Relaxed structures from a DFT study of interstitial H in amorphous In-Zn oxide (In:Zn = 1:2)

They can include metastable forms and reference structures, such as a clean host or a free molecule. Learned potentials proposed many of the starting structures, and made any amorphous part.

A periodic cell (HIn24O84Zn48, charge +1), relaxed in r2SCAN:
157
Lattice="12.443 0 0 0 12.443 0 0 0 12.443" pbc="T T T"
O 8.817 6.016 0.029
O 11.543 11.454 0.022
O 1.527 6.485 0.137
O 8.933 9.57 0.216
O 3.754 10.748 0.196
Zn 7.674 1.822 0.508
In 3.745 6.1 0.545
In 4.318 0.381 0.642
In 11.048 9.467 0.6
O 4.179 8.155 0.989
O 2.149 0.209 1.149
Zn 0.697 1.537 1.248
O 4.778 2.384 1.153
O 11.092 1.967 1.303
Zn 6.138 7.692 1.271
O 8.415 0.072 1.357
O 0.724 9.61 1.412
O 6.502 10.337 1.423
O 5.791 5.72 1.503
O 11.26 7.512 1.466
Zn 3.154 3.255 1.82
O 0.807 3.739 1.765
In 0.993 7.548 1.84
In 7.883 5.167 1.855
In 10.471 12.407 1.861
O 7.594 3.033 2.068
In 4.419 9.992 2.114
Zn 11.356 3.608 2.346
O 7.815 7.579 2.334
In 8.309 9.59 2.29
O 3.28 5.196 2.491
O 10.323 10.25 2.555
O 4.62 12.041 2.641
O 9.836 4.841 2.717
Zn 6.745 11.959 2.654
O 12.429 0.052 2.829
Zn 5.76 2.575 2.81
Zn 10.638 6.573 3.012
Zn 0.69 10.65 3.086
Zn 2.715 0.147 3.169
Zn 1.501 4.839 3.247
O 2.595 2.054 3.288
O 0.107 6.206 3.363
O 2.257 7.845 3.491
Zn 8.369 1.903 3.567
In 5.084 5.467 3.553
O 5.184 8.913 3.685
O 6.581 1.073 3.787
O 9.854 0.669 3.902
O 7.193 5.382 4.002
O 7.697 10.713 3.962
O 2.391 10.922 4.078
O 11.451 3.228 4.302
Zn 7.958 7.15 4.277
O 5.017 3.522 4.439
Zn 10.514 9.444 4.37
In 11.89 1.18 4.495
O 9.957 7.54 4.54
Zn 9.583 4.144 4.561
O 12.437 9.528 4.599
In 0.662 7.542 4.869
In 3.691 8.259 4.943
Zn 5.242 0.538 4.997
Zn 8.877 11.813 5.034
Zn 6.283 9.788 5.081
In 2.92 2.708 5.217
O 8.276 2.928 5.235
O 1.864 4.641 5.151
H 12.047 11.067 5.335
O 4.65 6.385 5.454
Zn 6.639 3.955 5.616
O 7.289 8.2 5.725
Zn 1.639 10.292 5.753
O 12.177 11.914 5.816
O 0.869 2.008 5.904
In 12.359 4.197 5.983
O 9.866 10.32 5.965
O 5.825 11.452 6.013
O 3.776 0.979 6.144
O 10.248 4.828 6.236
Zn 10.474 6.749 6.292
O 1.96 8.402 6.309
Zn 3.311 5.369 6.439
O 12.438 6.368 6.475
O 4.639 9.099 6.594
Zn 6.258 6.895 6.71
Zn 8.59 9.139 6.815
O 8.734 0.158 6.857
Zn 8.145 1.979 6.93
O 7.264 5.239 7.142
O 3.226 3.6 7.19
In 1.178 0.508 7.331
O 6.294 2.675 7.346
Zn 10.594 11.568 7.292
In 4.292 11.004 7.421
O 2.144 11.095 7.522
Zn 7.028 11.961 7.503
Zn 1.331 7.182 7.744
O 9.616 7.696 7.693
Zn 9.099 4.51 7.763
In 4.402 1.99 8.042
O 12.258 3.663 8.064
O 3.104 6.431 8.089
O 7.585 10.211 8.124
Zn 4.179 8.038 8.2
O 11.736 0.399 8.251
O 5.357 0.091 8.528
O 9.132 2.663 8.478
Zn 1.751 3.393 8.514
Zn 11.053 2.188 8.551
Zn 6.354 4.155 8.648
O 6.094 7.497 8.668
O 2.327 1.553 8.752
Zn 8.186 6.772 8.886
O 10.811 10.409 9.105
O 3.966 9.7 9.24
O 0.148 7.203 9.259
O 9.839 5.453 9.402
In 10.721 8.303 9.408
In 11.9 5.171 9.54
Zn 6.62 9.19 9.494
Zn 2.117 10.389 9.471
Zn 8.874 10.547 9.498
O 4.658 3.669 9.65
Zn 3.39 5.293 9.723
O 1.517 4.676 9.981
O 7.215 5.286 9.962
O 8.635 8.433 10.033
Zn 8.906 1.563 10.19
O 10.907 1.619 10.427
In 11.452 12.055 10.402
Zn 5.4 12.328 10.442
Zn 5.892 6.489 10.538
O 1.166 11.794 10.487
O 8.861 12.091 10.596
Zn 1.966 1.187 10.673
O 6.077 10.502 10.803
O 4.025 6.71 10.927
Zn 8.743 4.666 10.986
O 3.881 1.045 11.087
Zn 0.918 7.68 11.092
O 2.02 9.232 11.089
O 11.376 8.081 11.399
In 4.321 9.073 11.403
Zn 4.418 2.91 11.469
O 11.513 4.703 11.644
O 8.745 2.857 11.657
O 0.857 2.219 11.822
O 6.342 7.939 11.751
Zn 8.298 7.869 11.882
Zn 10.881 2.717 11.979
O 6.344 0.574 12.096
In 1.146 4.278 12.12
In 7.582 11.253 12.173
O 3.23 4.152 12.36
Zn 10.773 6.365 12.411
In 1.572 10.947 12.434

A periodic cell (HIn24O84Zn48, charge +1), relaxed in HSE06:
157
Lattice="12.443 0 0 0 12.443 0 0 0 12.443" pbc="T T T"
O 8.818 6.01 0.046
O 11.511 11.45 0.018
O 1.527 6.497 0.152
O 8.932 9.582 0.212
O 3.759 10.739 0.181
Zn 7.685 1.82 0.504
In 3.739 6.107 0.55
In 4.308 0.384 0.632
In 11.04 9.473 0.599
O 4.196 8.153 0.975
O 2.144 0.191 1.14
Zn 0.686 1.516 1.236
O 4.753 2.381 1.151
O 11.089 1.964 1.302
Zn 6.15 7.673 1.251
O 8.416 0.071 1.358
O 0.717 9.62 1.406
O 6.513 10.338 1.412
O 5.798 5.717 1.51
O 11.264 7.525 1.461
Zn 3.141 3.264 1.824
O 0.822 3.747 1.768
In 0.985 7.566 1.838
In 7.885 5.159 1.869
In 10.463 12.409 1.862
O 7.587 3.036 2.063
In 4.454 9.989 2.079
O 7.816 7.607 2.328
In 8.308 9.608 2.277
Zn 11.37 3.594 2.358
O 3.291 5.209 2.491
O 10.311 10.254 2.549
O 4.621 12.027 2.596
O 9.84 4.839 2.723
Zn 6.734 11.961 2.656
O 12.41 0.063 2.827
Zn 5.751 2.57 2.8
Zn 10.643 6.574 3.004
Zn 0.69 10.662 3.088
Zn 2.74 0.148 3.161
Zn 1.51 4.864 3.249
O 2.617 2.054 3.301
O 0.116 6.231 3.355
O 2.248 7.861 3.485
Zn 8.355 1.899 3.567
In 5.09 5.463 3.551
O 5.152 8.942 3.685
O 6.567 1.076 3.79
O 9.854 0.671 3.901
O 7.191 5.401 3.99
O 7.691 10.714 3.952
O 2.365 10.955 4.096
O 11.46 3.216 4.315
Zn 7.959 7.17 4.264
O 5.026 3.535 4.433
Zn 10.509 9.444 4.368
In 11.886 1.171 4.497
O 9.959 7.537 4.534
Zn 9.598 4.142 4.569
O 12.427 9.532 4.597
In 0.661 7.563 4.858
In 3.683 8.262 4.934
Zn 8.875 11.809 5.032
Zn 5.288 0.574 5.067
Zn 6.273 9.792 5.073
In 2.905 2.703 5.224
O 8.281 2.931 5.23
O 1.852 4.623 5.153
H 12.037 11.07 5.334
O 4.64 6.392 5.437
Zn 6.645 3.952 5.614
O 7.288 8.208 5.723
Zn 1.628 10.3 5.758
O 12.164 11.912 5.814
O 0.865 1.988 5.904
In 12.358 4.199 5.984
O 9.86 10.319 5.963
O 5.82 11.446 6.036
O 3.788 1.011 6.155
O 10.265 4.828 6.239
Zn 10.48 6.75 6.287
O 1.952 8.409 6.296
Zn 3.31 5.367 6.434
O 0.003 6.374 6.444
O 4.615 9.104 6.586
Zn 6.269 6.89 6.7
Zn 8.596 9.13 6.825
O 8.717 0.152 6.857
Zn 8.15 1.978 6.927
O 7.27 5.232 7.144
O 3.223 3.599 7.186
In 1.178 0.51 7.336
O 6.291 2.66 7.35
Zn 10.588 11.569 7.292
In 4.292 10.993 7.433
O 2.155 11.112 7.524
Zn 7.027 11.934 7.527
Zn 1.317 7.179 7.73
O 9.632 7.691 7.701
Zn 9.118 4.5 7.766
In 4.396 1.995 8.043
O 12.257 3.671 8.062
O 3.09 6.434 8.082
O 7.602 10.198 8.145
Zn 4.181 8.035 8.191
O 11.751 0.384 8.255
O 5.336 0.087 8.532
O 9.149 2.651 8.469
Zn 1.75 3.394 8.511
Zn 11.069 2.176 8.557
Zn 6.351 4.15 8.645
O 6.09 7.491 8.66
O 2.318 1.555 8.752
Zn 8.199 6.761 8.897
O 10.815 10.405 9.124
O 3.965 9.694 9.241
O 0.135 7.195 9.255
O 9.851 5.44 9.406
In 10.725 8.302 9.411
In 11.904 5.168 9.546
Zn 6.629 9.176 9.503
Zn 2.124 10.394 9.478
Zn 8.884 10.53 9.528
O 4.651 3.667 9.644
Zn 3.376 5.304 9.728
O 1.509 4.674 9.986
O 7.218 5.279 9.96
O 8.65 8.418 10.037
Zn 8.916 1.557 10.187
O 10.913 1.587 10.427
In 11.468 12.039 10.408
Zn 5.394 12.318 10.446
Zn 5.897 6.489 10.531
O 1.166 11.784 10.511
O 8.813 12.09 10.594
Zn 1.963 1.18 10.677
O 6.074 10.492 10.808
O 4.032 6.706 10.936
Zn 8.738 4.667 10.996
O 3.877 1.046 11.093
Zn 0.913 7.684 11.095
O 2.027 9.228 11.089
O 11.373 8.089 11.397
In 4.325 9.067 11.398
Zn 4.405 2.915 11.471
O 8.758 2.85 11.65
O 11.527 4.707 11.643
O 6.35 7.939 11.736
O 0.859 2.23 11.825
Zn 8.304 7.874 11.889
Zn 10.897 2.704 11.969
O 6.332 0.57 12.107
In 1.149 4.28 12.128
In 7.571 11.263 12.174
O 3.225 4.172 12.356
Zn 10.774 6.369 12.409
In 1.594 10.927 12.438

A periodic cell (HIn24O84Zn48, charge +1), relaxed in r2SCAN:
157
Lattice="12.443 0 0 0 12.443 0 0 0 12.443" pbc="T T T"
O 1.539 6.486 0.044
In 1.544 10.958 0.014
O 11.552 11.454 0.05
O 8.792 5.995 0.073
O 8.926 9.586 0.232
O 3.754 10.792 0.238
Zn 7.653 1.833 0.521
In 3.763 6.128 0.512
In 11.049 9.469 0.644
In 4.323 0.405 0.678
O 4.201 8.184 0.992
Zn 0.783 1.698 1.117
O 2.07 0.247 1.156
O 4.807 2.384 1.184
O 8.463 0.094 1.326
O 11.205 1.911 1.312
Zn 6.136 7.665 1.296
O 0.764 9.493 1.357
O 5.785 5.703 1.512
O 11.216 7.482 1.473
O 6.531 10.463 1.454
O 0.761 3.776 1.683
Zn 3.206 3.293 1.8
In 0.923 7.381 1.778
In 7.872 5.125 1.87
In 10.489 12.41 1.872
O 7.598 3 2.115
In 4.506 10.031 2.107
In 8.308 9.618 2.309
Zn 11.341 3.586 2.36
O 7.791 7.619 2.357
O 3.248 5.248 2.466
O 10.317 10.289 2.557
O 9.83 4.827 2.726
Zn 6.863 12.022 2.654
O 4.511 12.085 2.729
Zn 5.761 2.567 2.864
Zn 10.613 6.568 3.046
O 12.417 12.427 3.03
Zn 2.494 0.144 3.145
Zn 1.395 9.847 3.122
O 2.52 2.104 3.247
Zn 1.489 4.736 3.217
O 0.104 6.139 3.338
O 2.224 7.962 3.415
H 12.375 11.595 3.531
In 5.062 5.507 3.553
Zn 8.328 1.873 3.651
O 5.15 8.928 3.707
O 6.533 1.041 3.831
O 9.85 0.654 3.97
O 7.187 5.38 4.002
O 7.737 10.738 4.013
O 2.458 10.941 4.218
O 11.417 3.218 4.307
Zn 7.971 7.139 4.29
O 4.987 3.563 4.433
Zn 10.592 9.488 4.366
O 9.953 7.564 4.548
O 0.03 9.332 4.474
Zn 9.556 4.14 4.568
Zn 4.928 0.304 4.719
In 11.826 1.194 4.693
In 0.707 7.396 4.887
In 3.659 8.333 5
O 1.846 4.737 5.123
Zn 6.306 9.777 5.066
In 2.909 2.777 5.174
Zn 8.913 11.801 5.156
O 8.258 2.928 5.288
O 4.62 6.429 5.427
Zn 6.617 3.981 5.631
O 7.307 8.214 5.718
Zn 1.288 10.366 5.785
O 0.018 11.922 5.832
O 0.855 2.161 5.933
O 5.604 11.39 5.919
In 12.346 4.21 5.997
O 9.959 10.33 5.996
O 3.65 0.998 6.065
O 10.231 4.855 6.22
Zn 10.472 6.777 6.308
O 1.912 8.447 6.288
Zn 3.309 5.418 6.445
O 12.43 6.351 6.534
Zn 6.22 6.981 6.741
O 4.679 8.985 6.681
Zn 8.621 9.143 6.806
O 8.583 0.108 6.992
Zn 8.081 1.958 6.976
O 3.211 3.64 7.154
O 7.228 5.274 7.159
Zn 11.112 11.354 7.176
In 1.273 0.554 7.263
O 6.259 2.692 7.348
Zn 6.786 11.948 7.349
In 4.197 10.882 7.442
O 2.101 11.059 7.598
Zn 9.082 4.483 7.732
O 9.618 7.72 7.702
Zn 1.316 7.263 7.779
In 4.366 1.98 7.952
O 7.561 10.243 8.048
O 12.231 3.696 8.084
O 3.078 6.468 8.091
O 11.807 0.418 8.258
Zn 4.225 8.006 8.343
O 5.236 0.057 8.494
O 9.143 2.652 8.464
Zn 1.736 3.436 8.497
Zn 11.081 2.181 8.551
O 2.343 1.601 8.73
Zn 6.303 4.165 8.652
O 6.141 7.526 8.719
Zn 8.929 11.319 8.822
Zn 8.175 6.691 8.866
O 10.783 10.494 9.042
O 0.07 7.298 9.247
O 3.939 9.693 9.303
O 9.793 5.402 9.385
In 11.865 5.246 9.498
In 10.595 8.432 9.458
Zn 2.074 10.393 9.498
O 4.598 3.673 9.613
Zn 6.89 9.213 9.558
Zn 3.396 5.32 9.703
O 1.503 4.762 9.929
O 7.162 5.217 10.006
O 8.589 8.228 10.081
Zn 8.924 1.675 10.219
O 10.927 1.659 10.445
In 11.449 12.09 10.409
Zn 5.391 12.323 10.424
O 1.149 11.82 10.528
O 8.868 12.189 10.502
Zn 1.988 1.176 10.62
Zn 5.936 6.53 10.556
O 6.114 10.514 10.792
O 4.047 6.73 10.908
Zn 8.729 4.684 10.995
O 3.884 1.034 11.116
Zn 0.874 7.746 11.054
O 2.006 9.267 11.119
Zn 4.382 2.913 11.411
O 11.343 8.126 11.42
In 4.363 9.119 11.407
O 11.504 4.735 11.617
O 0.903 2.295 11.708
O 8.785 2.897 11.738
O 6.339 7.965 11.802
Zn 10.896 2.76 11.997
In 1.163 4.34 12.035
Zn 8.293 7.857 11.951
O 6.359 0.576 12.088
In 7.648 11.276 12.098
O 3.248 4.16 12.357
Zn 10.736 6.372 12.389

A periodic cell (HIn24O84Zn48, charge +1), relaxed in HSE06:
157
Lattice="12.443 0 0 0 12.443 0 0 0 12.443" pbc="T T T"
In 1.562 10.946 0.015
O 11.529 11.45 0.045
O 8.793 5.993 0.093
O 1.535 6.492 0.058
O 8.926 9.598 0.228
O 3.759 10.788 0.237
Zn 7.665 1.831 0.519
In 3.759 6.137 0.52
In 11.042 9.477 0.637
In 4.324 0.405 0.675
O 4.21 8.188 0.985
O 2.067 0.236 1.145
Zn 0.771 1.688 1.103
O 4.793 2.378 1.183
O 8.468 0.09 1.325
O 11.198 1.909 1.31
Zn 6.141 7.656 1.288
O 0.758 9.503 1.346
O 6.538 10.461 1.446
O 5.792 5.706 1.524
O 11.221 7.496 1.466
O 0.77 3.775 1.686
Zn 3.206 3.304 1.8
In 0.916 7.401 1.771
In 7.875 5.12 1.886
In 10.484 12.412 1.874
O 7.598 3.006 2.111
In 4.528 10.035 2.092
In 8.31 9.636 2.295
Zn 11.352 3.574 2.375
O 7.793 7.65 2.355
O 3.262 5.258 2.468
O 10.31 10.294 2.549
Zn 6.867 12.022 2.648
O 9.833 4.826 2.734
O 4.52 12.079 2.71
Zn 5.761 2.564 2.856
O 12.396 0.014 3.029
Zn 10.621 6.569 3.035
Zn 2.512 0.158 3.126
Zn 1.382 9.846 3.121
Zn 1.499 4.758 3.215
O 2.537 2.112 3.254
O 0.118 6.162 3.327
O 2.214 7.972 3.409
H 12.397 11.625 3.52
In 5.069 5.499 3.554
Zn 8.32 1.874 3.657
O 5.115 8.949 3.708
O 6.531 1.041 3.824
O 9.85 0.657 3.978
O 7.188 5.398 3.993
O 7.735 10.735 4.003
O 2.434 10.966 4.197
O 11.424 3.211 4.322
Zn 7.975 7.158 4.278
O 4.996 3.572 4.427
Zn 10.586 9.49 4.364
O 9.961 7.56 4.544
O 0.023 9.34 4.474
Zn 9.569 4.143 4.582
Zn 4.945 0.302 4.729
In 11.819 1.192 4.701
In 0.698 7.418 4.873
In 3.653 8.321 4.998
O 1.839 4.712 5.125
Zn 6.297 9.774 5.052
In 2.898 2.772 5.177
Zn 8.907 11.798 5.158
O 8.262 2.933 5.29
O 4.61 6.427 5.413
Zn 6.618 3.972 5.637
O 7.305 8.219 5.717
Zn 1.3 10.383 5.768
O 0.013 11.932 5.84
O 0.847 2.148 5.941
O 5.591 11.376 5.929
In 12.352 4.206 6.002
O 9.954 10.332 5.997
O 3.667 1.019 6.054
O 10.251 4.852 6.23
Zn 10.479 6.774 6.308
O 1.906 8.449 6.27
Zn 3.304 5.413 6.443
O 12.44 6.353 6.501
Zn 6.232 6.975 6.737
O 4.653 8.982 6.678
Zn 8.624 9.135 6.813
O 8.558 0.101 6.995
Zn 8.079 1.955 6.978
O 3.212 3.633 7.149
O 7.236 5.268 7.168
Zn 11.122 11.339 7.179
In 1.261 0.554 7.272
O 6.255 2.683 7.362
In 4.193 10.869 7.447
Zn 6.772 11.92 7.361
O 2.111 11.074 7.594
Zn 9.102 4.471 7.739
O 9.631 7.718 7.709
Zn 1.302 7.255 7.762
In 4.361 1.974 7.936
O 12.235 3.704 8.086
O 3.064 6.468 8.088
O 7.568 10.232 8.061
O 11.815 0.404 8.27
Zn 4.223 8.003 8.341
O 5.216 0.049 8.493
O 9.159 2.638 8.457
Zn 1.742 3.434 8.5
Zn 11.096 2.173 8.563
O 2.343 1.595 8.723
Zn 6.292 4.162 8.658
O 6.135 7.519 8.714
Zn 8.931 11.32 8.824
Zn 8.18 6.676 8.876
O 10.782 10.489 9.054
O 0.058 7.287 9.245
O 3.938 9.689 9.31
O 9.805 5.391 9.392
In 11.869 5.24 9.509
In 10.591 8.428 9.461
Zn 2.084 10.403 9.505
O 4.586 3.676 9.611
Zn 6.894 9.201 9.565
Zn 3.383 5.33 9.714
O 1.496 4.757 9.939
O 7.16 5.213 10.011
O 8.597 8.211 10.082
Zn 8.931 1.669 10.214
In 11.459 12.076 10.415
Zn 5.383 12.315 10.426
O 10.931 1.629 10.451
O 1.147 11.813 10.545
O 8.83 12.189 10.498
Zn 1.99 1.171 10.62
Zn 5.937 6.536 10.555
O 6.112 10.507 10.799
O 4.051 6.728 10.922
Zn 8.721 4.688 11.008
O 3.884 1.034 11.126
Zn 0.87 7.751 11.055
O 2.01 9.268 11.121
Zn 4.37 2.919 11.411
O 11.339 8.135 11.415
In 4.368 9.119 11.41
O 11.515 4.738 11.619
O 0.912 2.307 11.707
O 8.791 2.891 11.728
O 6.342 7.968 11.797
Zn 10.899 2.751 11.99
In 1.166 4.342 12.046
Zn 8.295 7.863 11.955
O 6.353 0.568 12.103
In 7.64 11.28 12.095
O 3.246 4.179 12.359
Zn 10.736 6.375 12.388

A periodic cell (HIn24O84Zn48, charge +1), relaxed in r2SCAN:
157
Lattice="12.443 0 0 0 12.443 0 0 0 12.443" pbc="T T T"
O 8.815 6.002 0.076
O 1.545 6.502 0.109
O 8.981 9.56 0.22
O 3.658 10.744 0.299
Zn 7.71 1.789 0.535
In 3.789 6.121 0.532
In 11.074 9.463 0.593
In 4.336 0.312 0.702
O 4.054 8.198 1.013
O 2.097 0.287 1.081
Zn 0.7 1.653 1.163
O 11.109 1.971 1.25
O 4.792 2.323 1.174
O 8.51 0.057 1.29
Zn 6.052 7.915 1.402
O 0.792 9.623 1.423
O 6.582 10.323 1.435
O 5.791 5.835 1.542
O 11.287 7.522 1.473
O 0.76 3.741 1.704
Zn 3.2 3.252 1.78
In 1.038 7.564 1.817
In 10.507 -0.001 1.855
In 7.867 5.185 1.879
O 7.597 3.015 2.097
Zn 11.313 3.582 2.339
In 8.384 9.648 2.314
In 3.616 9.899 2.318
O 7.791 7.656 2.385
O 3.287 5.181 2.471
O 10.4 10.278 2.58
O 9.843 4.865 2.73
Zn 6.575 11.803 2.688
O 12.44 0.08 2.845
Zn 5.778 2.529 2.83
O 4.472 11.943 2.757
Zn 10.706 6.572 3.032
Zn 2.447 0.194 3.077
Zn 0.432 10.627 3.107
Zn 1.508 4.744 3.189
O 2.557 2.099 3.258
O 0.217 6.219 3.288
O 2.471 7.961 3.435
In 5.087 5.447 3.546
O 5.118 8.925 3.545
Zn 8.31 1.787 3.589
H 5.902 9.501 3.555
O 6.511 0.951 3.757
O 2.317 10.83 3.853
O 9.84 0.593 3.97
O 7.198 5.365 4.015
O 7.61 10.594 4.098
O 11.415 3.173 4.28
Zn 7.995 7.128 4.28
O 5.015 3.506 4.437
Zn 10.566 9.396 4.408
Zn 9.56 4.1 4.546
O 0.016 9.28 4.473
In 11.888 1.117 4.579
O 9.967 7.505 4.554
Zn 4.898 0.314 4.719
In 0.844 7.414 4.846
O 1.876 4.723 5.109
In 3.767 8.241 5.086
Zn 8.86 11.756 5.115
In 2.914 2.766 5.181
O 8.251 2.873 5.222
O 4.698 6.373 5.459
Zn 6.622 3.908 5.63
Zn 6.459 9.808 5.636
Zn 1.379 10.318 5.653
O 7.354 8.12 5.791
O 0.115 11.864 5.755
O 0.858 2.135 5.894
In 12.361 4.172 5.962
O 9.948 10.316 5.986
O 5.586 11.471 5.999
O 3.613 0.969 6.084
O 10.256 4.82 6.203
Zn 10.542 6.738 6.299
O 1.991 8.451 6.291
Zn 3.32 5.392 6.453
O 0.048 6.35 6.467
O 4.771 9.038 6.68
Zn 6.316 6.833 6.798
Zn 8.146 1.958 6.925
Zn 8.72 9.07 6.864
O 8.572 0.083 6.967
Zn 11.169 11.332 7.092
In 1.308 0.535 7.22
O 3.212 3.624 7.165
O 7.256 5.152 7.17
O 6.277 2.611 7.372
Zn 6.768 12.1 7.431
In 4.194 10.913 7.519
O 2.111 11.025 7.553
Zn 9.124 4.469 7.733
O 9.678 7.647 7.73
Zn 1.336 7.233 7.766
In 4.353 1.989 7.994
O 7.506 10.219 7.956
O 12.243 3.699 8.067
O 3.115 6.466 8.085
O 11.814 0.396 8.168
O 9.165 2.627 8.431
Zn 4.279 7.99 8.368
Zn 11.099 2.16 8.494
Zn 1.728 3.421 8.513
O 5.223 0.076 8.557
O 2.329 1.587 8.734
Zn 6.344 4.094 8.692
O 6.174 7.496 8.726
Zn 8.921 11.297 8.735
Zn 8.22 6.66 8.954
O 10.774 10.469 8.973
O 0.095 7.272 9.234
O 3.933 9.668 9.307
O 9.801 5.363 9.404
In 11.88 5.23 9.511
In 10.622 8.422 9.471
Zn 6.898 9.223 9.539
Zn 2.048 10.352 9.466
O 4.617 3.633 9.635
Zn 3.414 5.295 9.723
O 1.518 4.748 9.948
O 7.165 5.212 10.033
O 8.591 8.246 10.091
Zn 8.918 1.627 10.184
In 11.445 12.06 10.329
O 10.923 1.618 10.377
O 1.144 11.834 10.44
O 8.818 12.139 10.435
Zn 5.412 12.33 10.473
Zn 1.975 1.196 10.646
Zn 5.945 6.532 10.604
O 6.102 10.494 10.791
O 4.05 6.715 10.914
Zn 8.733 4.656 11.031
O 3.873 0.998 11.137
Zn 0.904 7.694 11.063
O 1.957 9.273 11.1
O 11.368 8.095 11.404
Zn 4.392 2.865 11.453
In 4.366 9.148 11.467
O 11.519 4.742 11.618
O 0.849 2.295 11.726
O 8.774 2.85 11.688
Zn 10.94 2.741 11.916
O 6.302 7.971 11.86
Zn 8.259 7.853 11.978
O 6.358 0.528 12.133
In 1.167 4.34 12.078
In 7.652 11.232 12.128
O 3.258 4.153 12.353
Zn 10.769 6.373 12.425
In 1.487 11.012 12.386
O 11.582 11.434 12.417

A periodic cell (HIn24O84Zn48, charge +1), relaxed in HSE06:
157
Lattice="12.443 0 0 0 12.443 0 0 0 12.443" pbc="T T T"
O 11.446 11.464 0.013
O 8.787 6.01 0.144
O 3.777 10.758 0.093
O 1.503 6.526 0.181
O 8.889 9.552 0.242
Zn 7.697 1.78 0.507
In 3.692 6.124 0.545
In 4.318 0.406 0.611
In 11.009 9.492 0.612
O 4.22 8.171 0.992
O 2.152 0.18 1.126
O 4.762 2.39 1.142
Zn 6.16 7.575 1.138
Zn 0.694 1.509 1.233
O 8.437 0.046 1.347
O 11.097 1.956 1.304
O 0.707 9.63 1.37
O 6.504 10.442 1.406
O 5.828 5.66 1.505
O 11.222 7.545 1.49
Zn 3.123 3.234 1.8
O 0.847 3.715 1.765
In 7.877 5.014 1.887
In 0.953 7.61 1.873
In 10.471 12.42 1.887
In 4.458 10.034 1.981
O 7.588 2.939 2.108
In 8.274 9.704 2.31
Zn 11.395 3.555 2.391
O 3.323 5.169 2.46
O 7.427 7.854 2.579
O 10.283 10.278 2.554
O 4.601 12.03 2.577
O 9.84 4.807 2.739
Zn 6.718 11.988 2.682
O 12.428 0.061 2.83
Zn 5.719 2.548 2.815
Zn 10.652 6.543 3.025
Zn 0.673 10.658 3.076
Zn 2.712 0.095 3.154
Zn 1.54 4.869 3.209
O 2.659 2.012 3.307
O 0.12 6.193 3.31
H 5.957 8.46 3.371
O 2.347 7.712 3.486
Zn 8.338 1.823 3.642
In 5.087 5.447 3.552
O 5.216 9.022 3.708
O 6.511 1.072 3.836
O 9.866 0.626 3.987
O 7.205 5.362 3.981
O 2.44 10.809 4.008
O 7.677 10.77 4.047
O 11.444 3.147 4.321
Zn 8.006 7.099 4.323
O 0.015 9.308 4.364
Zn 10.572 9.448 4.358
O 5.021 3.537 4.454
O 9.942 7.523 4.532
In 11.93 1.089 4.57
Zn 9.609 4.068 4.577
In 0.732 7.436 4.861
Zn 5.149 0.586 5.038
In 3.617 8.331 4.977
O 1.86 4.687 5.121
In 2.886 2.759 5.208
Zn 8.916 11.793 5.171
O 8.272 2.891 5.279
Zn 6.343 9.842 5.257
O 4.642 6.444 5.403
Zn 6.639 3.93 5.637
O 7.301 8.202 5.741
Zn 1.361 10.359 5.659
O 0.079 11.88 5.806
O 0.866 2.109 5.919
In 12.367 4.166 5.978
O 9.962 10.306 5.987
O 5.642 11.465 6.022
O 3.678 1.04 6.167
O 10.271 4.822 6.215
Zn 10.514 6.741 6.287
O 1.882 8.486 6.298
Zn 3.307 5.418 6.427
O 0.022 6.338 6.471
O 4.641 9.084 6.575
Zn 6.259 6.903 6.725
Zn 8.658 9.1 6.824
O 8.578 0.082 7.022
Zn 8.102 1.937 6.975
Zn 11.161 11.308 7.138
O 3.203 3.652 7.179
O 7.27 5.23 7.161
In 1.251 0.547 7.284
O 6.252 2.647 7.366
In 4.173 10.947 7.454
Zn 6.802 11.95 7.503
O 2.109 11.086 7.588
Zn 9.143 4.454 7.736
O 9.66 7.674 7.695
Zn 1.286 7.253 7.761
In 4.338 2.022 8.052
O 12.229 3.7 8.076
O 3.067 6.484 8.071
O 7.589 10.206 8.054
O 11.793 0.381 8.235
Zn 4.223 8.037 8.229
O 5.212 0.082 8.538
Zn 11.091 2.155 8.527
O 9.157 2.631 8.453
Zn 1.718 3.441 8.507
Zn 6.333 4.133 8.657
O 6.103 7.503 8.668
O 2.296 1.607 8.762
Zn 8.976 11.286 8.814
Zn 8.209 6.647 8.868
O 10.811 10.456 9.031
O 0.065 7.253 9.261
O 3.928 9.681 9.252
O 9.813 5.366 9.409
In 10.619 8.402 9.447
In 11.873 5.215 9.537
Zn 6.899 9.172 9.544
Zn 2.058 10.382 9.475
O 4.608 3.696 9.628
Zn 3.349 5.341 9.717
O 1.482 4.728 9.987
O 7.178 5.219 10.002
O 8.611 8.194 10.046
Zn 8.935 1.655 10.209
O 10.938 1.63 10.416
In 11.443 12.065 10.405
Zn 5.378 12.297 10.444
Zn 5.889 6.498 10.487
O 1.135 11.801 10.532
O 8.839 12.168 10.487
Zn 1.946 1.188 10.67
O 6.123 10.486 10.762
O 4.024 6.731 10.941
Zn 8.725 4.688 11.033
O 3.872 1.067 11.085
Zn 0.857 7.707 11.103
O 1.995 9.229 11.081
In 4.356 9.074 11.332
Zn 4.383 2.938 11.444
O 11.322 8.118 11.416
O 8.775 2.882 11.714
O 11.515 4.742 11.654
O 6.342 7.947 11.702
O 0.855 2.247 11.829
Zn 8.306 7.847 11.906
Zn 10.931 2.718 11.977
O 6.354 0.56 12.075
In 1.133 4.3 12.121
In 7.626 11.258 12.091
O 3.209 4.186 12.338
Zn 10.763 6.382 12.441
In 1.602 10.925 12.415
